Relaxed structures: Fm-3m HfC(100) on I41/amd YSi2(103)

10 cells of HfC(100) on 3 of YSi2(103), with [010] along [3-1-1]; the film is strained by +3.7% and +0.2% in the plane and −0.5% along its normal. The learned potential PET-MAD placed the film on the substrate, for up to three pairs of terminations. DFT then relaxed up to 6 Å on each side of the interface, with the rest of the substrate held and the rest of the film rigid, and the same atoms of each slab alone.

The strained slab of Fm-3m HfC(100) alone (50 C and 50 Hf atoms), relaxed in r2SCAN+rVV10:
100
Lattice="1.9764 9.4018 0 -11.8582 0 0 0 0 22.4" pbc="T T F"
C -2.908 0.808 6.617
C -7.454 1.748 6.617
C -0.141 2.688 6.618
C -4.686 3.629 6.617
C -9.232 4.569 6.617
C -1.92 5.509 6.617
C -6.465 6.449 6.617
C 0.847 7.389 6.617
C -3.698 8.33 6.617
C -8.244 9.27 6.617
Hf -0.635 0.339 6.687
Hf -5.181 1.279 6.687
Hf -9.726 2.219 6.687
Hf -2.414 3.16 6.687
Hf -6.959 4.1 6.687
Hf 0.353 5.04 6.687
Hf -4.193 5.98 6.687
Hf -8.738 6.92 6.687
Hf -1.426 7.861 6.687
Hf -5.971 8.801 6.687
C -0.635 0.339 8.887
Hf -2.908 0.809 8.918
C -5.181 1.279 8.887
Hf -7.453 1.75 8.918
C -9.726 2.219 8.887
Hf -0.141 2.69 8.918
C -2.414 3.159 8.887
Hf -4.686 3.63 8.918
C -6.959 4.099 8.887
Hf -9.232 4.57 8.918
C 0.353 5.04 8.887
Hf -1.919 5.51 8.918
C -4.192 5.98 8.887
Hf -6.465 6.451 8.918
C -8.738 6.92 8.887
Hf 0.847 7.391 8.918
C -1.425 7.86 8.887
Hf -3.698 8.331 8.918
C -5.971 8.8 8.887
Hf -8.244 9.271 8.918
Hf -0.635 0.338 11.201
C -2.907 0.811 11.2
Hf -5.181 1.279 11.201
C -7.452 1.751 11.2
Hf -9.726 2.219 11.201
C -0.14 2.691 11.2
Hf -2.414 3.159 11.201
C -4.686 3.631 11.2
Hf -6.96 4.099 11.201
C -9.231 4.571 11.2
Hf 0.353 5.039 11.201
C -1.919 5.512 11.2
Hf -4.193 5.98 11.201
C -6.464 6.452 11.2
Hf -8.738 6.92 11.201
C 0.848 7.392 11.2
Hf -1.426 7.86 11.201
C -3.697 8.332 11.2
Hf -5.971 8.8 11.201
C -8.243 9.272 11.2
C -0.636 0.336 13.517
Hf -2.907 0.81 13.47
C -5.182 1.276 13.517
Hf -7.453 1.75 13.47
C -9.727 2.217 13.517
Hf -0.14 2.69 13.47
C -2.415 3.157 13.517
Hf -4.686 3.631 13.47
C -6.96 4.097 13.517
Hf -9.232 4.571 13.47
C 0.352 5.037 13.517
Hf -1.919 5.511 13.47
C -4.194 5.977 13.517
Hf -6.465 6.451 13.47
C -8.739 6.918 13.517
Hf 0.848 7.391 13.47
C -1.427 7.858 13.517
Hf -3.698 8.331 13.47
C -5.972 8.798 13.517
Hf -8.243 9.272 13.47
Hf -0.636 0.337 15.711
Hf -5.181 1.278 15.711
Hf -9.727 2.218 15.711
Hf -2.415 3.158 15.711
Hf -6.96 4.098 15.711
Hf 0.352 5.038 15.711
Hf -4.193 5.979 15.711
Hf -8.739 6.919 15.711
Hf -1.426 7.859 15.711
Hf -5.972 8.799 15.711
C -2.908 0.806 15.783
C -7.454 1.746 15.783
C -0.141 2.687 15.783
C -4.687 3.627 15.783
C -9.232 4.567 15.783
C -1.92 5.507 15.783
C -6.466 6.447 15.783
C 0.847 7.387 15.783
C -3.699 8.328 15.783
C -8.244 9.268 15.783
